Relaxed surfaces of Pd4RhLi5In6 (F-43m)

Miller indices refer to the conventional cell with roughly a = 12.8 Å. A slab's termination, or an adsorbate's site, needn't be the most stable one. Unless it was free, the lattice is the bulk crystal's, which may come from another functional.

A (111) slab (24 In, 20 Li, 16 Pd and 4 Rh atoms), relaxed in r2SCAN+rVV10 with the first 24 atoms held:
64
Lattice="9.0727 0 0 -4.5363 7.8572 0 0 0 28.2702" pbc="T T F"
In 2.222 1.283 11.839
In 6.85 1.283 11.839
In 4.536 5.291 11.839
In 0 5.238 11.947
Pd 0 0 12.746
Pd 4.536 0.013 12.737
Pd 2.28 3.922 12.737
Pd 6.793 3.922 12.737
In 4.536 2.619 13.656
Li 0 2.677 13.692
Li -2.218 6.519 13.692
Li 2.218 6.519 13.692
Li 2.243 1.295 14.578
Li 6.829 1.295 14.578
Rh 0 5.238 14.598
Li 4.536 5.267 14.578
In 0 0 15.468
In -2.164 3.988 15.482
In 2.164 3.988 15.482
In 0 7.737 15.482
Pd 4.536 2.619 16.45
Pd 0 2.606 16.46
Pd -2.28 6.554 16.46
Pd 2.28 6.554 16.46
Li -2.239 3.945 7.025
Li 2.239 3.945 7.025
Li 0 7.824 7.025
Rh 0 0 7.766
In 0 2.551 8.075
In 4.536 2.619 8.081
In -2.327 6.581 8.075
In 2.327 6.581 8.075
Pd 0 5.238 8.907
Pd 2.299 1.327 9.042
Pd 6.773 1.327 9.042
Pd 4.536 5.202 9.042
In -2.258 3.934 9.974
In 2.258 3.934 9.974
In 0 7.846 9.974
Li 0 0 10.135
Rh 4.536 2.619 10.863
Li 0 2.6 10.957
Li -2.284 6.557 10.957
Li 2.284 6.557 10.957
Li 0 5.238 17.219
In 2.271 1.311 17.343
In 6.802 1.311 17.343
In 4.536 5.235 17.343
Rh 0 0 18.202
Li 4.536 0.188 18.48
Li 2.431 3.834 18.48
Li 6.642 3.834 18.48
In 0 2.622 19.32
In -2.266 6.546 19.32
In 2.266 6.546 19.32
Pd 0 5.238 19.7
Pd 2.239 1.293 20.025
Pd 6.834 1.293 20.025
Pd 4.536 5.272 20.025
In 4.536 2.619 20.285
In 0 0 21.115
Li -2.076 4.04 21.169
Li 2.076 4.04 21.169
Li 0 7.635 21.169

A (111) slab (24 In, 20 Li, 16 Pd and 4 Rh atoms), relaxed in r2SCAN+rVV10 with the first 28 atoms held:
64
Lattice="9.0727 0 0 -4.5363 7.8572 0 0 0 29.1354" pbc="T T F"
In 0 0 11.724
In -2.164 3.988 11.737
In 2.164 3.988 11.737
In 0 7.737 11.737
Pd 0 2.606 12.715
Pd 4.536 2.619 12.706
Pd -2.28 6.554 12.715
Pd 2.28 6.554 12.715
In 2.255 1.302 13.637
In 6.818 1.302 13.637
Li 0 5.238 13.571
In 4.536 5.254 13.637
Rh 0 0 14.558
Li -2.243 3.943 14.578
Li 2.243 3.943 14.578
Li 0 7.829 14.578
In 0 2.672 15.502
In -2.222 6.521 15.502
In 2.222 6.521 15.502
In 4.536 2.619 15.611
Pd 2.256 1.303 16.4
Pd 6.816 1.303 16.4
Pd 0 5.238 16.41
Pd 4.536 5.252 16.4
In 0 0 17.319
Li 4.536 0.057 17.356
Li 2.318 3.9 17.356
Li 6.755 3.9 17.356
Li 0 2.682 7.165
Li -2.214 6.516 7.165
Li 2.214 6.516 7.165
In 2.307 1.332 8.12
In 6.766 1.332 8.12
In 4.536 5.193 8.12
In 0 5.238 8.321
Pd 0 0 8.973
Pd 4.536 -0.001 9.001
Pd -2.268 3.929 9.001
Pd 2.268 3.929 9.001
In 4.536 2.619 9.855
Li 0 2.689 9.967
Li -2.207 6.513 9.967
Li 2.207 6.513 9.967
Li 2.273 1.312 10.864
Li 6.799 1.312 10.864
Li 4.536 5.232 10.864
Rh 0 5.238 10.956
Li 0 2.6 18.271
Rh 4.536 2.619 18.341
Li -2.284 6.557 18.271
Li 2.284 6.557 18.271
In 0 5.238 18.958
In 2.356 1.36 19.249
In 6.717 1.36 19.249
In 4.536 5.137 19.249
Pd -2.206 3.965 20.013
Pd 2.206 3.965 20.013
Pd 0 7.785 20.013
Pd 0 0 20.058
Li 4.536 2.619 21.018
In 0 2.592 21.187
In -2.291 6.561 21.187
In 2.291 6.561 21.187
Rh 0 5.238 21.454

A (110) slab (36 In, 30 Li, 24 Pd and 6 Rh atoms), relaxed in r2SCAN+rVV10 with the first 32 atoms held:
96
Lattice="9.0727 0 0 0 12.8307 0 0 0 25.7846" pbc="T T F"
Pd 4.536 0 11.706
In 2.164 1.677 11.706
In 6.908 1.677 11.706
Rh 0 3.208 11.706
Li 4.536 3.243 11.706
Li 2.218 4.776 11.706
Li 6.854 4.776 11.706
Pd 0 6.432 11.706
Pd 4.536 6.415 11.706
In 2.314 7.987 11.706
In 6.759 7.987 11.706
Rh 0 9.623 11.706
Li 4.536 9.588 11.706
In 2.255 11.217 11.706
In 6.818 11.217 11.706
Pd 0 12.814 11.706
Li 0 1.639 13.925
In 0 4.738 13.871
In 4.536 4.844 13.929
Li 2.293 6.415 13.95
Li 6.78 6.415 13.95
Li 2.243 0 13.999
Li 6.829 0 13.999
In 4.536 1.613 13.988
Pd 2.28 3.208 13.986
Pd 6.793 3.208 13.986
In 0 8.029 13.961
Li 4.536 8.054 14.024
Pd 2.256 9.623 13.963
Pd 6.816 9.623 13.963
In 0 11.259 14.02
In 4.536 11.154 14.078
In 2.34 1.669 6.973
In 6.733 1.669 6.973
Li 0 3.232 6.966
In 2.337 4.811 6.96
In 6.736 4.811 6.96
In 2.341 7.966 7.046
In 6.732 7.966 7.046
Li 0 9.531 6.995
Li 2.611 11.173 6.978
Li 6.461 11.173 6.978
Pd 0 6.357 7.344
Pd 4.536 6.373 7.343
Pd 4.536 0.181 7.391
Rh 4.536 3.259 7.373
Pd 0 0.36 7.502
Rh 4.536 9.305 7.57
Li 2.221 0.051 9.286
Li 6.851 0.051 9.286
In 0 11.234 9.332
Li 2.26 6.365 9.423
Li 6.812 6.365 9.423
Pd 2.253 9.613 9.421
Pd 6.82 9.613 9.421
In 4.536 11.186 9.379
Pd 2.265 3.234 9.458
Pd 6.807 3.234 9.458
In 0 4.713 9.528
In 4.536 4.847 9.538
In 0 8.037 9.452
Li 0 1.734 9.553
In 4.536 1.679 9.553
Li 4.536 7.921 9.558
Rh 4.536 3.258 16.105
Pd 0 6.382 16.094
Pd 0 0.031 16.233
Pd 4.536 0.01 16.234
Rh 4.536 9.54 16.151
In 2.257 1.536 16.348
In 6.815 1.536 16.348
Li 0 3.161 16.286
In 2.272 4.843 16.252
In 6.801 4.843 16.252
Pd 4.536 6.412 16.259
In 2.33 8.032 16.266
In 6.743 8.032 16.266
Li 0 9.664 16.265
Li 2.315 11.237 16.262
Li 6.758 11.237 16.262
Pd 2.19 9.709 18.306
Pd 6.882 9.709 18.306
In 4.536 11.061 18.341
Pd 2.274 3.287 18.393
Pd 6.798 3.287 18.393
Li 4.536 8.168 18.405
Li 0 1.731 18.635
In 4.536 1.718 18.565
In 4.536 4.804 18.557
In 0 8.049 18.588
In 0 11.247 18.572
In 0 4.732 18.718
Li 2.24 6.408 18.944
Li 6.833 6.408 18.944
Li 2.352 12.756 18.905
Li 6.721 12.756 18.905

A (331) slab (48 In, 40 Li, 32 Pd and 8 Rh atoms), relaxed in r2SCAN+rVV10 with the first 48 atoms held:
128
Lattice="9.0727 0 0 4.5363 19.7735 0 0 0 25.7653" pbc="T T F"
Pd 6.816 10.925 10.846
Pd 11.329 10.925 10.846
Pd 4.536 1.041 10.857
Pd 9.073 1.025 10.861
In 9.073 9.373 11.21
In 6.791 19.244 11.228
In 11.354 19.244 11.228
Li 4.536 9.412 11.266
Li 2.293 7.8 11.569
Li 6.78 7.8 11.569
Rh 4.536 17.692 11.593
Li 9.073 17.658 11.601
In 9.073 6.149 11.877
In 4.536 6.265 11.909
In 6.85 16.1 11.969
In 11.295 16.1 11.969
Pd 2.28 4.686 12.341
Pd 6.793 4.686 12.341
Pd 4.536 14.586 12.325
Pd 9.073 14.57 12.329
Li 9.073 3.145 12.641
In 4.536 3.135 12.708
Li 6.755 12.975 12.705
Li 11.391 12.975 12.705
Li 2.243 1.567 13.089
Li 6.829 1.567 13.089
Rh 4.536 11.448 13.065
Li 9.073 11.482 13.057
In 2.372 9.958 13.416
In 6.701 9.958 13.416
In 9.073 0.042 13.47
In 9.073 19.726 13.551
Pd 4.536 8.31 13.805
Pd 9.073 8.326 13.801
Pd 6.793 18.21 13.79
Pd 11.353 18.21 13.79
In 2.282 6.755 14.171
In 6.791 6.755 14.171
In 4.536 16.658 14.154
Li 9.073 16.697 14.209
Rh 4.536 5.204 14.537
Li 9.073 5.169 14.545
Li 6.829 15.085 14.513
Li 11.316 15.085 14.513
In 4.536 13.434 14.821
In 2.222 3.611 14.912
In 6.85 3.611 14.912
In 9.073 13.55 14.853
Li 4.536 16.683 7.04
Li 2.171 6.726 7.106
Li 6.901 6.728 7.107
In 6.862 15.007 7.515
In 11.284 15.008 7.513
In 4.537 5.257 7.6
In 9.073 5.105 7.777
Rh 9.072 16.342 7.795
In 4.536 2.152 8.098
Pd 2.341 3.802 8.126
Pd 6.732 3.8 8.128
In 6.853 11.906 8.077
In 11.294 11.905 8.078
Pd 4.537 13.503 8.122
Pd 9.074 13.474 8.09
Li 2.296 0.461 8.239
Li 6.777 0.466 8.243
Li 9.073 2.259 8.362
Li 4.537 10.317 8.355
Rh 9.073 10.518 8.793
In 2.208 8.87 8.929
In 6.867 8.87 8.932
In 9.072 18.711 8.893
In 4.537 18.765 8.999
Pd 9.074 7.342 9.363
Pd 4.537 7.438 9.371
Pd 6.787 17.195 9.381
Pd 11.357 17.195 9.381
Li 2.233 5.748 9.785
Li 6.841 5.748 9.784
In 4.536 15.642 9.765
Li 9.073 15.494 9.959
Li 4.537 4.144 10.142
Rh 9.074 4.109 10.232
Li 6.783 13.961 10.176
Li 11.362 13.962 10.175
In 2.195 2.603 10.472
In 6.879 2.605 10.475
In 4.537 12.375 10.597
In 9.074 12.523 10.582
Pd 4.537 2.119 15.247
Pd 9.073 2.116 15.21
Pd 6.798 12.007 15.251
Pd 11.348 12.005 15.251
Li 4.536 10.493 15.47
In 9.072 10.459 15.519
Li 2.329 0.546 15.609
Li 6.744 0.547 15.61
Li 4.536 18.841 15.94
Rh 9.075 18.618 15.984
Li 2.189 8.826 16.12
Li 6.881 8.825 16.119
In 6.864 17.168 16.393
In 11.284 17.166 16.393
In 4.535 7.298 16.501
Pd 2.306 5.709 16.62
Pd 6.764 5.71 16.62
Pd 9.073 15.598 16.62
Pd 4.536 15.494 16.679
In 9.071 7.027 16.987
Li 9.073 4.193 17.131
In 4.534 4.246 17.194
Rh 9.071 12.491 17.314
In 6.905 14.123 17.312
In 11.241 14.12 17.308
Li 4.536 12.575 17.619
In 4.538 0.877 17.73
In 9.073 1.102 17.846
Li 2.324 2.623 17.81
Li 6.749 2.627 17.815
Pd 4.535 9.67 17.752
Pd 6.727 19.353 17.902
Pd 11.421 19.351 17.903
Pd 9.072 9.495 17.958
In 6.876 11.03 17.987
In 11.267 11.03 17.99
In 4.539 17.724 18.444
Li 9.072 17.685 18.48
Li 2.385 7.861 18.616
Li 6.685 7.861 18.617

A (100) slab (24 In, 20 Li, 16 Pd and 4 Rh atoms), relaxed in r2SCAN+rVV10 with the first 32 atoms held:
64
Lattice="9.0727 0 0 0 9.0727 0 0 0 25.6157" pbc="T T F"
Li 0 0 10.359
Rh 4.536 0 10.394
Pd 2.256 2.28 10.394
Pd 6.816 2.28 10.394
Rh 0 4.536 10.394
Li 4.536 4.536 10.429
Pd 2.256 6.793 10.394
Pd 6.816 6.793 10.394
In 2.372 0 11.925
In 6.701 0 11.925
Li 4.536 2.218 11.963
In 0 2.282 11.988
In 2.314 4.536 12.03
In 6.759 4.536 12.03
In 0 6.791 11.988
Li 4.536 6.854 11.963
Pd 0 0 13.602
Pd 4.536 0 13.618
Li 2.293 2.293 13.602
Li 6.78 2.293 13.602
Pd 0 4.536 13.585
Pd 4.536 4.536 13.602
Li 2.293 6.78 13.602
Li 6.78 6.78 13.602
In 2.282 0 15.215
In 6.791 0 15.215
In 4.536 2.314 15.173
Li 2.218 4.536 15.241
Li 6.854 4.536 15.241
In 4.536 6.759 15.173
In 0 2.372 15.279
In 0 6.701 15.279
Li 2.396 2.262 6.768
Li 6.677 2.262 6.768
Li 2.396 6.811 6.768
Li 6.677 6.811 6.768
Pd 0 4.536 7.161
Pd 4.536 0 7.322
Pd 4.536 4.536 7.533
Pd 0 0 7.583
In 0 2.327 8.688
In 2.194 4.536 8.716
In 6.879 4.536 8.716
In 0 6.745 8.688
Li 2.345 0 8.804
Li 6.728 0 8.804
In 4.536 2.164 8.823
In 4.536 6.909 8.823
Li 4.536 4.536 16.644
Rh 4.536 0 16.825
Pd 2.26 2.238 16.816
Pd 6.812 2.238 16.816
Pd 2.26 6.835 16.816
Pd 6.812 6.835 16.816
Li 0 0 16.902
Rh 0 4.536 16.85
In 2.235 4.536 18.244
In 6.838 4.536 18.244
In 4.536 2.278 18.44
In 4.536 6.795 18.44
In 2.33 0 18.486
In 6.742 0 18.486
Li 0 2.358 18.517
Li 0 6.714 18.517

A (311) slab (36 In, 30 Li, 24 Pd and 6 Rh atoms), relaxed in r2SCAN+rVV10 with the first 36 atoms held:
96
Lattice="9.0727 0 0 -4.5363 15.0454 0 0 0 26.7996" pbc="T T F"
Li 0 4.088 11.443
Rh 4.536 4.103 11.412
Li -2.293 11.604 11.401
Li 2.293 11.604 11.401
Li 0 1.338 11.842
In 4.536 1.384 11.892
Li -2.218 8.875 11.927
Li 2.218 8.875 11.927
Pd 2.28 6.144 12.374
Pd 6.793 6.144 12.374
Pd 0 13.678 12.379
Pd 4.536 13.671 12.394
In 4.536 10.915 12.814
In 2.222 3.406 12.892
In 6.85 3.406 12.892
In 0 10.817 12.884
Rh 0 8.207 13.346
Li 4.536 8.221 13.314
Li 2.243 0.706 13.357
Li 6.829 0.706 13.357
Li 0 5.531 13.819
In 4.536 5.463 13.815
In -2.282 12.99 13.838
In 2.282 12.99 13.838
Pd 0 2.736 14.313
Pd 4.536 2.743 14.298
Pd -2.28 10.269 14.318
Pd 2.28 10.269 14.318
In -2.164 7.554 14.73
In 2.164 7.554 14.73
In 0 0.055 14.787
In 4.536 0.063 14.907
Li 2.243 4.765 15.27
Li 6.829 4.765 15.27
Li 0 12.295 15.312
Rh 4.536 12.31 15.28
In 4.536 13.631 7.385
Li 4.536 10.819 7.547
Li 2.094 0.734 8.045
Li 6.979 0.734 8.045
Pd 4.536 5.495 8.58
Pd -2.37 12.95 8.73
Pd 2.37 12.95 8.73
In 4.536 2.734 8.883
Pd 0 5.338 8.948
Li -2.106 7.451 8.923
Li 2.106 7.451 8.923
In 0 2.651 8.999
In -2.222 10.27 9.028
In 2.222 10.27 9.028
Li 0 14.947 9.334
Rh 0 0.089 9.56
In 0 12.264 9.792
In 2.359 4.753 9.884
In 6.714 4.753 9.884
Li 4.536 12.359 10.045
Pd 4.536 9.613 10.432
Pd 2.295 2.059 10.459
Pd 6.778 2.059 10.459
Pd 0 9.606 10.458
In 4.536 6.939 10.823
In -2.338 14.423 10.913
In 2.338 14.423 10.913
In 0 6.986 11.011
Li 2.319 2.046 15.74
Li 6.753 2.046 15.74
Li 0 9.437 15.717
In 4.536 9.562 15.751
Pd 0 6.758 16.16
Pd 4.536 6.847 16.216
Pd -2.302 14.337 16.225
Pd 2.302 14.337 16.225
In 0 4.042 16.57
In 4.536 4.019 16.784
In -2.216 11.597 16.782
In 2.216 11.597 16.782
Li 0 1.404 17.133
Rh 4.536 1.378 17.215
In 2.413 6.096 17.822
In 6.659 6.096 17.822
Li 0 13.661 17.815
Li 2.844 8.904 17.931
Li 6.229 8.904 17.931
In 4.536 13.691 17.897
Pd 0 10.702 17.951
Pd 4.536 11.04 18.013
Pd 2.217 3.37 18.061
Pd 6.856 3.37 18.061
In 2.339 0.73 18.526
In 6.733 0.73 18.526
In 0 8.152 18.636
Rh 0 5.516 18.736
Li 4.536 2.805 19.473
In 0 3.012 19.62
Li -2.369 11.398 19.578
Li 2.369 11.398 19.578

A (211) slab (48 In, 40 Li, 32 Pd and 8 Rh atoms), relaxed in r2SCAN+rVV10 with the first 48 atoms held:
128
Lattice="9.0727 0 0 0 22.2235 0 0 0 27.3492" pbc="T T F"
In 0 15.723 12.327
Li 0 21.277 12.322
Li 0 1.832 12.408
Rh 4.536 1.852 12.38
In 4.536 4.686 12.38
Pd 0 7.417 12.366
Pd 4.536 7.408 12.38
In 0 10.18 12.364
Li 4.536 10.247 12.38
Li 0 12.984 12.351
Rh 4.536 12.964 12.38
In 4.536 15.615 12.38
Pd 0 18.51 12.393
Pd 4.536 18.52 12.38
In 4.536 21.314 12.38
In 0 4.672 12.499
In 2.372 12.08 13.629
In 6.701 12.08 13.629
In 2.222 0.907 13.715
In 6.85 0.907 13.715
Pd 2.28 3.694 13.682
Pd 6.793 3.694 13.682
Li 2.218 6.462 13.718
Li 6.854 6.462 13.718
Li 2.293 9.24 13.675
Li 6.78 9.24 13.675
Pd 2.256 14.825 13.696
Pd 6.816 14.825 13.696
In 2.255 17.588 13.697
In 6.818 17.588 13.697
Li 2.243 20.392 13.703
Li 6.829 20.392 13.703
In 4.536 8.315 14.946
Li 4.536 13.869 14.941
Pd 0 0 14.999
Pd 4.536 0.01 14.985
Li 0 2.839 14.999
In 4.536 2.772 14.983
Rh 0 5.556 14.999
Li 4.536 5.576 14.97
In 0 8.207 14.999
Pd 0 11.112 14.999
Pd 4.536 11.102 15.012
In 0 13.906 14.999
Li 4.536 16.647 15.027
Rh 0 16.668 14.999
In 0 19.501 14.999
In 4.536 19.488 15.118
Li 0 16.557 7.169
In 0 19.349 7.509
Li 2.313 12.841 8.451
Li 6.76 12.841 8.451
Li 2.077 21.363 8.483
Li 6.995 21.363 8.483
In 2.274 15.651 8.552
In 6.799 15.651 8.552
Pd 2.155 18.363 8.691
Pd 6.918 18.363 8.691
In 4.536 17.475 9.544
Li 4.536 9.297 9.599
Li 4.536 20.193 9.588
In 4.536 0.862 9.711
In 0 6.462 9.728
In 0 11.825 9.71
In 0 0.962 9.769
Pd 0 14.604 9.784
Pd 4.536 14.729 9.789
Pd 4.536 3.581 9.901
In 4.536 12.048 9.933
Li 0 17.555 9.878
Rh 0 20.529 9.867
Pd 0 3.778 10.008
Rh 0 9.123 9.999
Li 2.817 5.58 10.132
Li 6.256 5.58 10.132
In 2.267 2.8 10.985
In 6.806 2.8 10.985
In 2.323 8.292 11.032
In 6.75 8.292 11.032
Pd 2.276 11.05 11.049
Pd 6.797 11.05 11.049
Pd 2.264 0.03 11.101
Pd 6.809 0.03 11.101
Li 2.324 13.85 11.118
Li 6.749 13.85 11.118
Li 2.31 16.719 11.093
Li 6.762 16.719 11.093
In 2.185 19.531 11.056
In 6.888 19.531 11.056
Pd 2.313 7.373 16.188
Pd 6.76 7.373 16.188
Li 2.288 21.272 16.242
Li 6.785 21.272 16.242
Li 2.137 1.774 16.254
Li 6.936 1.774 16.254
In 2.174 4.692 16.306
In 6.899 4.692 16.306
Pd 2.236 18.478 16.269
Pd 6.837 18.478 16.269
In 2.322 15.722 16.417
In 6.751 15.722 16.417
In 2.123 10.068 16.49
In 6.95 10.068 16.49
Li 2.018 12.875 16.583
Li 7.055 12.875 16.583
Rh 4.536 9.256 17.321
Pd 4.536 14.489 17.352
Pd 0 3.577 17.45
Pd 4.536 3.778 17.493
Li 0 6.501 17.542
Pd 0 14.875 17.495
In 4.536 0.927 17.581
Rh 4.536 20.415 17.572
In 4.536 6.597 17.739
Li 4.536 17.529 17.689
In 0 0.894 17.752
In 4.536 11.872 17.76
In 0 17.531 17.777
Li 0 20.459 17.751
Pd 2.323 22.176 18.626
Pd 6.75 22.176 18.626
In 2.398 19.496 18.77
In 6.675 19.496 18.77
In 2.291 2.76 18.861
In 6.782 2.76 18.861
Li 2.294 14.523 19.011
Li 6.779 14.523 19.011
Li 4.536 21.433 20.039
